Relaxed surfaces of WSeTe (Pnnm)

Miller indices refer to the conventional cell with roughly a = 13.8 Å, b = 5.9 Å, c = 3.4 Å. A slab's termination, or an adsorbate's site, needn't be the most stable one. Unless it was free, the lattice is the bulk crystal's, which may come from another functional.

A (100) slab (4 Se, 4 Te and 4 W atoms), relaxed in r2SCAN+rVV10:
12
Lattice="3.4158 0 0 0 5.8906 0 0 0 25.4285" pbc="T T F"
Te 1.708 4.762 7.368
Se 0 1.826 7.646
W 1.708 0.842 9.242
W 0 3.784 9.246
Se 1.708 4.773 10.841
Te 0 1.813 11.124
Te 0 4.078 14.304
Se 1.708 1.118 14.587
W 0 2.107 16.183
W 1.708 5.049 16.186
Se 0 4.064 17.782
Te 1.708 1.129 18.06
